Relaxed structures: I-42d AgGaTe2(101) on Fm-3m HfO2(111)

2 cells of AgGaTe2(101) on 8 of HfO2(111), with [010] along [1-21]; the film is strained by +4.6% and −2.4% in the plane and −0.5% along its normal. The learned potential PET-MAD placed the film on the substrate, for up to three pairs of terminations. DFT then relaxed up to 6 Å on each side of the interface, with the rest of the substrate held and the rest of the film rigid, and the same atoms of each slab alone.

The interface (16 Ag, 16 Ga, 56 Hf, 112 O and 32 Te atoms), relaxed in r2SCAN+rVV10:
232
Lattice="0 6.1702 0 -14.2494 0 0 0 0 56" pbc="T T F"
O -14.248 2.056 6.845
O -10.685 2.056 6.845
O -7.123 2.056 6.845
O -3.56 2.056 6.845
O -12.466 5.141 6.845
O -8.904 5.141 6.845
O -5.342 5.141 6.845
O -1.779 5.141 6.845
Hf -12.471 3.079 7.643
Hf -8.909 3.079 7.643
Hf -5.346 3.079 7.643
Hf -1.784 3.079 7.643
Hf -10.69 6.164 7.643
Hf -7.128 6.164 7.643
Hf -3.565 6.164 7.643
Hf -0.003 6.164 7.643
O -12.467 1.027 8.376
O -8.905 1.027 8.376
O -5.343 1.027 8.376
O -1.78 1.027 8.376
O -10.686 4.112 8.376
O -7.124 4.112 8.376
O -3.561 4.112 8.376
O 0.001 4.112 8.376
O -12.468 3.083 9.777
O -8.906 3.083 9.777
O -5.343 3.083 9.777
O -1.781 3.083 9.777
O -10.687 6.168 9.777
O -7.125 6.168 9.777
O -3.562 6.168 9.777
O 0 6.168 9.777
Hf -12.474 1.026 10.519
Hf -8.912 1.026 10.519
Hf -5.35 1.026 10.519
Hf -1.787 1.026 10.519
Hf -10.693 4.111 10.519
Hf -7.131 4.111 10.519
Hf -3.568 4.111 10.519
Hf -0.006 4.111 10.519
O -10.687 2.055 11.247
O -7.125 2.055 11.247
O -3.563 2.055 11.247
O 0 2.055 11.247
O -12.469 5.14 11.247
O -8.906 5.14 11.247
O -5.344 5.14 11.247
O -1.782 5.14 11.247
O -12.468 1.028 12.714
O -8.906 1.028 12.714
O -5.343 1.028 12.714
O -1.781 1.028 12.714
O -10.687 4.114 12.714
O -7.125 4.114 12.714
O -3.562 4.114 12.714
O 0 4.114 12.714
Hf -10.687 2.057 13.441
Hf -7.125 2.057 13.441
Hf -3.562 2.057 13.441
Hf 0 2.057 13.441
Hf -12.468 5.142 13.441
Hf -8.906 5.142 13.441
Hf -5.343 5.142 13.441
Hf -1.781 5.142 13.441
O -10.687 0 14.169
O -7.125 0 14.169
O -3.562 0 14.169
O 0 0 14.169
O -12.468 3.085 14.169
O -8.906 3.085 14.169
O -5.343 3.085 14.169
O -1.781 3.085 14.169
O -10.687 2.057 15.623
O -7.125 2.057 15.623
O -3.562 2.057 15.623
O 0 2.057 15.623
O -12.468 5.142 15.623
O -8.906 5.142 15.623
O -5.343 5.142 15.623
O -1.781 5.142 15.623
Hf -10.687 0 16.35
Hf -7.125 0 16.35
Hf -3.562 0 16.35
Hf 0 0 16.35
Hf -12.468 3.085 16.35
Hf -8.906 3.085 16.35
Hf -5.343 3.085 16.35
Hf -1.781 3.085 16.35
O -12.468 1.028 17.077
O -8.906 1.028 17.077
O -5.343 1.028 17.077
O -1.781 1.028 17.077
O -10.687 4.114 17.077
O -7.125 4.114 17.077
O -3.562 4.114 17.077
O 0 4.114 17.077
O -10.687 0 18.532
O -7.125 0 18.532
O -3.562 0 18.532
O 0 0 18.532
O -12.468 3.085 18.532
O -8.906 3.085 18.532
O -5.343 3.085 18.532
O -1.781 3.085 18.532
Hf -12.468 1.028 19.259
Hf -8.906 1.028 19.259
Hf -5.343 1.028 19.259
Hf -1.781 1.028 19.259
Hf -10.687 4.114 19.259
Hf -7.125 4.114 19.259
Hf -3.562 4.114 19.259
Hf 0 4.114 19.259
O -10.687 2.057 19.986
O -7.125 2.057 19.986
O -3.562 2.057 19.986
O 0 2.057 19.986
O -12.468 5.142 19.986
O -8.906 5.142 19.986
O -5.343 5.142 19.986
O -1.781 5.142 19.986
O -12.477 1.085 21.435
O -10.62 4.087 21.435
O -7.136 4.071 21.416
O -3.544 4.053 21.418
O -8.834 1.047 21.535
O -1.844 1.049 21.533
O -5.346 1.128 21.529
O -0.071 4.071 21.46
Hf -0.013 2.054 22.15
Hf -5.323 5.159 22.085
Hf -10.688 2.07 22.161
Hf -12.473 5.146 22.158
Hf -8.877 5.143 22.178
Hf -1.825 5.135 22.194
Hf -7.086 2.095 22.291
Hf -3.617 2.062 22.362
O -14.227 6.161 22.84
O -10.735 6.159 22.831
O -12.439 3.153 22.869
O -8.847 3.112 23.027
O -7.01 6.035 22.99
O -3.63 6.017 22.972
O -1.877 3.081 23.076
O -5.343 3.365 23.084
O -14.139 2.061 24.238
O -10.741 2.033 24.263
O -12.488 5.179 24.294
O -1.684 5.236 24.339
O -8.971 5.297 24.27
O -3.882 1.831 24.443
O -6.973 1.953 24.402
Hf -10.75 0.04 24.993
Hf -14.174 0.071 24.993
Hf -12.44 3.099 25.022
Hf -8.945 3.068 25.114
Hf -1.644 3.112 25.15
O -5.342 5.517 25.147
Hf -7.319 6.155 25.107
Hf -3.358 6.111 25.203
Hf -5.363 3.283 25.324
O -3.382 4.004 25.728
O -10.688 4.168 25.681
O -12.476 1.039 25.847
O -8.989 1.11 25.846
O -1.637 1.146 25.781
O -14.19 4.101 25.828
O -7.338 4.121 25.771
O -5.558 2.125 26.866
Te -3.266 0.109 28.27
Te -10.577 2.914 28.345
Ga -5.522 1.413 28.559
Te -7.669 6.033 28.915
Te -0.68 2.899 29.047
Ga -12.614 3.999 29.44
Ga -9.695 1.161 30.014
Ga -2.752 4.338 29.958
Te -4.901 2.957 30.598
Te -11.966 6.076 30.772
Ag -7.08 4.581 31.2
Ag -0.043 1.408 31.287
Te -9.055 2.727 32.043
Te -2.038 5.81 32.045
Ag -4.181 1.291 32.696
Ag -11.23 4.277 32.758
Te -13.502 2.857 33.528
Te -6.378 5.942 33.528
Ga -8.483 1.284 34.144
Ga -1.358 4.369 34.144
Te -3.516 2.965 34.83
Te -10.641 6.051 34.83
Ga -12.793 1.287 35.52
Ga -5.669 4.372 35.52
Te -7.765 2.854 36.135
Te -0.64 5.939 36.135
Ag -2.863 1.249 36.907
Ag -9.988 4.334 36.907
Te -12.159 2.757 37.614
Te -5.035 5.843 37.614
Ag -7.213 1.242 38.319
Ag -0.088 4.327 38.319
Te -2.32 2.857 39.096
Te -9.444 5.942 39.096
Ga -11.549 1.284 39.712
Ga -4.425 4.369 39.712
Te -6.583 2.965 40.398
Te -13.707 6.051 40.398
Ga -1.611 1.287 41.088
Ga -8.735 4.372 41.088
Te -10.832 2.854 41.703
Te -3.707 5.939 41.703
Ag -5.929 1.249 42.475
Ag -13.054 4.334 42.475
Te -0.977 2.757 43.181
Te -8.101 5.843 43.181
Ag -10.28 1.242 43.887
Ag -3.155 4.327 43.887
Te -5.349 2.853 44.68
Te -12.473 5.938 44.68
Ga -0.298 1.309 45.281
Ga -7.423 4.394 45.281
Te -9.602 2.987 45.931
Te -2.477 6.072 45.931
Ga -4.6 1.359 46.748
Ga -11.725 4.444 46.748
Te -13.957 2.998 47.238
Te -6.832 6.084 47.238
Ag -9.534 0.909 47.684
Ag -2.409 3.994 47.684
Ag -12.46 1.148 48.358
Ag -5.335 4.233 48.358
Te -3.864 2.198 49.099
Te -10.989 5.283 49.099

The strained slab of I-42d AgGaTe2(101) alone (16 Ag, 16 Ga and 32 Te atoms), relaxed in r2SCAN+rVV10:
64
Lattice="0 6.1702 0 -14.2494 0 0 0 0 34.56" pbc="T T F"
Te -10.584 2.964 6.765
Te -3.456 6.051 6.763
Te -0.612 2.979 7.697
Te -7.735 6.066 7.698
Ga -5.395 0.968 8.006
Ga -12.523 4.053 8.006
Ga -9.751 1.353 8.629
Ga -2.625 4.44 8.629
Te -4.821 3.045 9.399
Te -11.946 6.13 9.399
Ag -14.23 1.498 9.951
Ag -7.105 4.583 9.952
Te -9.116 2.812 10.744
Te -1.991 5.897 10.744
Ag -4.147 1.308 11.452
Ag -11.272 4.393 11.453
Te -13.512 2.937 12.238
Te -6.388 6.022 12.238
Ga -8.493 1.363 12.853
Ga -1.368 4.448 12.853
Te -3.526 3.045 13.539
Te -10.651 6.13 13.539
Ga -12.803 1.367 14.229
Ga -5.679 4.452 14.229
Te -7.775 2.933 14.845
Te -0.65 6.019 14.845
Ag -2.873 1.329 15.617
Ag -9.998 4.414 15.617
Te -12.169 2.837 16.323
Te -5.045 5.922 16.323
Ag -7.223 1.321 17.029
Ag -0.098 4.407 17.029
Te -2.33 2.937 17.806
Te -9.454 6.022 17.806
Ga -11.559 1.363 18.421
Ga -4.435 4.448 18.421
Te -6.593 3.045 19.107
Te -13.717 6.13 19.107
Ga -1.621 1.367 19.797
Ga -8.745 4.452 19.797
Te -10.842 2.933 20.412
Te -3.717 6.019 20.412
Ag -5.94 1.329 21.185
Ag -13.064 4.414 21.185
Te -0.987 2.837 21.891
Te -8.111 5.922 21.891
Ag -10.29 1.321 22.596
Ag -3.165 4.407 22.596
Te -5.359 2.932 23.39
Te -12.483 6.017 23.39
Ga -0.308 1.388 23.991
Ga -7.433 4.473 23.991
Te -9.612 3.067 24.64
Te -2.487 6.152 24.64
Ga -4.61 1.439 25.458
Ga -11.735 4.524 25.458
Te -13.967 3.078 25.948
Te -6.842 6.163 25.948
Ag -9.544 0.988 26.393
Ag -2.419 4.073 26.393
Ag -12.47 1.228 27.068
Ag -5.345 4.313 27.068
Te -3.874 2.277 27.808
Te -10.999 5.362 27.808

The interface (16 Ag, 16 Ga, 56 Hf, 112 O and 32 Te atoms), relaxed in r2SCAN+rVV10:
232
Lattice="0 6.1702 0 -14.2494 0 0 0 0 56" pbc="T T F"
O -14.248 2.056 6.83
O -10.685 2.056 6.83
O -7.123 2.056 6.83
O -3.56 2.056 6.83
O -12.466 5.141 6.83
O -8.904 5.141 6.83
O -5.342 5.141 6.83
O -1.779 5.141 6.83
Hf -12.471 3.079 7.628
Hf -8.909 3.079 7.628
Hf -5.346 3.079 7.628
Hf -1.784 3.079 7.628
Hf -10.69 6.164 7.628
Hf -7.128 6.164 7.628
Hf -3.565 6.164 7.628
Hf -0.003 6.164 7.628
O -12.467 1.027 8.361
O -8.905 1.027 8.361
O -5.343 1.027 8.361
O -1.78 1.027 8.361
O -10.686 4.112 8.361
O -7.124 4.112 8.361
O -3.561 4.112 8.361
O 0.001 4.112 8.361
O -12.468 3.083 9.762
O -8.906 3.083 9.762
O -5.343 3.083 9.762
O -1.781 3.083 9.762
O -10.687 6.168 9.762
O -7.125 6.168 9.762
O -3.562 6.168 9.762
O 0 6.168 9.762
Hf -12.474 1.026 10.504
Hf -8.912 1.026 10.504
Hf -5.35 1.026 10.504
Hf -1.787 1.026 10.504
Hf -10.693 4.111 10.504
Hf -7.131 4.111 10.504
Hf -3.568 4.111 10.504
Hf -0.006 4.111 10.504
O -10.687 2.055 11.232
O -7.125 2.055 11.232
O -3.563 2.055 11.232
O 0 2.055 11.232
O -12.469 5.14 11.232
O -8.906 5.14 11.232
O -5.344 5.14 11.232
O -1.782 5.14 11.232
O -12.468 1.028 12.699
O -8.906 1.028 12.699
O -5.343 1.028 12.699
O -1.781 1.028 12.699
O -10.687 4.114 12.699
O -7.125 4.114 12.699
O -3.562 4.114 12.699
O 0 4.114 12.699
Hf -10.687 2.057 13.426
Hf -7.125 2.057 13.426
Hf -3.562 2.057 13.426
Hf 0 2.057 13.426
Hf -12.468 5.142 13.426
Hf -8.906 5.142 13.426
Hf -5.343 5.142 13.426
Hf -1.781 5.142 13.426
O -10.687 0 14.154
O -7.125 0 14.154
O -3.562 0 14.154
O 0 0 14.154
O -12.468 3.085 14.154
O -8.906 3.085 14.154
O -5.343 3.085 14.154
O -1.781 3.085 14.154
O -10.687 2.057 15.608
O -7.125 2.057 15.608
O -3.562 2.057 15.608
O 0 2.057 15.608
O -12.468 5.142 15.608
O -8.906 5.142 15.608
O -5.343 5.142 15.608
O -1.781 5.142 15.608
Hf -10.687 0 16.335
Hf -7.125 0 16.335
Hf -3.562 0 16.335
Hf 0 0 16.335
Hf -12.468 3.085 16.335
Hf -8.906 3.085 16.335
Hf -5.343 3.085 16.335
Hf -1.781 3.085 16.335
O -12.468 1.028 17.062
O -8.906 1.028 17.062
O -5.343 1.028 17.062
O -1.781 1.028 17.062
O -10.687 4.114 17.062
O -7.125 4.114 17.062
O -3.562 4.114 17.062
O 0 4.114 17.062
O -10.687 0 18.517
O -7.125 0 18.517
O -3.562 0 18.517
O 0 0 18.517
O -12.468 3.085 18.517
O -8.906 3.085 18.517
O -5.343 3.085 18.517
O -1.781 3.085 18.517
Hf -12.468 1.028 19.244
Hf -8.906 1.028 19.244
Hf -5.343 1.028 19.244
Hf -1.781 1.028 19.244
Hf -10.687 4.114 19.244
Hf -7.125 4.114 19.244
Hf -3.562 4.114 19.244
Hf 0 4.114 19.244
O -10.687 2.057 19.971
O -7.125 2.057 19.971
O -3.562 2.057 19.971
O 0 2.057 19.971
O -12.468 5.142 19.971
O -8.906 5.142 19.971
O -5.343 5.142 19.971
O -1.781 5.142 19.971
O -12.466 1.039 21.445
O -5.349 1.024 21.443
O -1.779 1.018 21.439
O -8.911 1.053 21.436
O -14.243 4.11 21.44
O -10.698 4.085 21.432
O -3.566 4.133 21.435
O -7.12 4.113 21.451
Hf -10.691 2.038 22.167
Hf -7.125 2.065 22.158
Hf -3.555 2.063 22.174
Hf -0.007 2.054 22.167
Hf -12.452 5.14 22.183
Hf -8.927 5.149 22.188
Hf -5.351 5.145 22.165
Hf -1.772 5.137 22.158
O -14.231 0 22.902
O -7.165 0.024 22.899
O -3.565 0.01 22.931
O -12.48 3.087 22.948
O -8.924 3.108 22.927
O -5.307 3.079 22.903
O -1.792 3.085 22.882
O -10.675 6.132 22.888
O -10.684 1.972 24.303
O -0.072 2.045 24.317
O -7.094 2.095 24.291
O -3.523 2.078 24.347
O -5.421 5.143 24.286
O -1.741 5.112 24.287
O -12.445 5.178 24.34
O -8.907 5.17 24.376
Hf -3.58 0.013 25.043
Hf -7.133 0.052 25.031
Hf -8.933 3.068 25.04
Hf -5.338 3.108 25.031
Hf -1.772 3.131 25.039
Hf -14.243 6.164 25.04
Hf -10.698 0.007 25.126
Hf -12.486 3.066 25.059
O -3.596 4.202 25.732
O -5.337 1.024 25.825
O -12.512 1.066 25.846
O -8.836 1.111 25.825
O -10.721 4.006 25.768
O -14.23 4.102 25.844
O -1.78 0.912 25.878
O -7.106 4.103 25.919
Ag -8.047 4 28.146
Te -10.21 5.589 28.301
Ag -1.776 0.675 28.388
Te -3.269 2.881 28.365
Ag -4.681 0.906 29.514
Ag -12.073 4.084 29.517
Te -7.292 2.094 29.898
Te -0.321 5.228 29.915
Ga -9.5 0.662 30.45
Ga -2.404 3.684 30.635
Te -11.643 2.06 31.256
Te -4.538 5.129 31.352
Ga -13.806 0.659 31.894
Ga -6.737 3.742 31.906
Te -8.785 5.309 32.503
Te -1.616 2.165 32.597
Ag -3.863 0.738 33.316
Ag -10.988 3.823 33.316
Te -6.035 2.315 34.023
Te -13.159 5.4 34.023
Ag -8.213 0.745 34.728
Ag -1.089 3.83 34.728
Te -10.445 2.215 35.505
Te -3.32 5.3 35.505
Ga -12.55 0.704 36.121
Ga -5.425 3.789 36.121
Te -0.458 2.107 36.807
Te -7.583 5.192 36.807
Ga -2.611 0.7 37.497
Ga -9.736 3.785 37.497
Te -4.707 2.219 38.112
Te -11.832 5.304 38.112
Ag -6.93 0.738 38.884
Ag -14.055 3.823 38.884
Te -9.101 2.315 39.591
Te -1.977 5.4 39.591
Ag -11.28 0.745 40.296
Ag -4.155 3.83 40.296
Te -13.511 2.215 41.073
Te -6.387 5.3 41.073
Ga -1.367 0.704 41.688
Ga -8.492 3.789 41.688
Te -3.525 2.107 42.374
Te -10.649 5.192 42.374
Ga -5.678 0.7 43.065
Ga -12.802 3.785 43.065
Te -7.774 2.219 43.68
Te -0.649 5.304 43.68
Ag -10.014 0.773 44.447
Ag -2.89 3.858 44.447
Te -12.171 2.342 45.174
Te -5.047 5.427 45.174
Ag -14.181 0.58 45.964
Ag -7.056 3.665 45.964
Te -2.225 2.107 46.505
Te -9.35 5.191 46.505
Ga -4.417 0.718 47.298
Ga -11.541 3.803 47.298
Ga -8.762 1.087 47.934
Ga -1.638 4.172 47.934
Te -6.427 2.189 48.242
Te -13.552 5.274 48.242
Te -10.733 2.159 49.161
Te -3.609 5.244 49.161

The strained slab of I-42d AgGaTe2(101) alone (16 Ag, 16 Ga and 32 Te atoms), relaxed in r2SCAN+rVV10:
64
Lattice="0 6.1702 0 -14.2494 0 0 0 0 34.56" pbc="T T F"
Te -3.212 2.885 6.778
Te -10.336 5.97 6.778
Ag -1.739 0.831 7.451
Ag -8.863 3.915 7.452
Ag -4.657 1.071 8.174
Ag -11.782 4.157 8.174
Te -7.361 2.095 8.612
Te -0.237 5.181 8.612
Ga -9.572 0.635 9.113
Ga -2.447 3.72 9.113
Te -11.686 2.095 9.926
Te -4.561 5.179 9.927
Ga -13.874 0.695 10.564
Ga -6.749 3.78 10.564
Te -1.695 2.23 11.176
Te -8.82 5.316 11.177
Ag -3.892 0.756 11.961
Ag -11.016 3.842 11.961
Te -6.063 2.333 12.667
Te -13.188 5.418 12.667
Ag -8.242 0.764 13.372
Ag -1.117 3.849 13.372
Te -10.473 2.233 14.149
Te -3.348 5.319 14.149
Ga -12.578 0.722 14.765
Ga -5.454 3.807 14.765
Te -0.487 2.125 15.451
Te -7.611 5.21 15.451
Ga -2.639 0.719 16.141
Ga -9.764 3.804 16.141
Te -4.736 2.237 16.756
Te -11.861 5.322 16.756
Ag -6.958 0.756 17.529
Ag -14.083 3.842 17.529
Te -9.13 2.333 18.235
Te -2.005 5.418 18.235
Ag -11.309 0.764 18.94
Ag -4.184 3.849 18.94
Te -13.54 2.233 19.717
Te -6.415 5.319 19.717
Ga -1.395 0.722 20.333
Ga -8.52 3.807 20.333
Te -3.553 2.125 21.019
Te -10.678 5.21 21.019
Ga -5.706 0.719 21.709
Ga -12.831 3.804 21.709
Te -7.803 2.237 22.324
Te -0.678 5.322 22.324
Ag -10.043 0.791 23.091
Ag -2.918 3.877 23.091
Te -12.2 2.361 23.818
Te -5.075 5.446 23.818
Ag -14.209 0.598 24.608
Ag -7.085 3.683 24.608
Te -2.254 2.125 25.149
Te -9.379 5.21 25.149
Ga -4.445 0.736 25.943
Ga -11.57 3.821 25.943
Ga -8.791 1.105 26.578
Ga -1.666 4.191 26.578
Te -6.455 2.208 26.887
Te -13.58 5.293 26.887
Te -10.762 2.178 27.805
Te -3.637 5.263 27.805
